Relaxed crystal structures

Zr3Te2S4 (P3m1), relaxed in r2SCAN:
{"group": "P3m1", "cell": {"a": 3.795, "c": 19.35}, "sites": [["Zr", "1a", 0, 0, 0], ["Zr", "1a", 0, 0, 0.3066], ["Zr", "1a", 0, 0, 0.6512], ["Te", "1b", "1/3", "2/3", 0.4058], ["Te", "1b", "1/3", "2/3", 0.7503], ["S", "1b", "1/3", "2/3", 0.0718], ["S", "1c", "2/3", "1/3", 0.2392], ["S", "1c", "2/3", "1/3", 0.5836], ["S", "1c", "2/3", "1/3", 0.9281]]}

Zr3Te2S4 (P-3m1), relaxed in r2SCAN:
{"group": "P-3m1", "cell": {"a": 3.776, "c": 19.326}, "sites": [["Zr", "1a", 0, 0, 0], ["Zr", "2c", 0, 0, 0.3439], ["Te", "2d", "1/3", "2/3", 0.097], ["S", "2d", "1/3", "2/3", 0.7287], ["S", "2d", "1/3", "2/3", 0.4161]]}
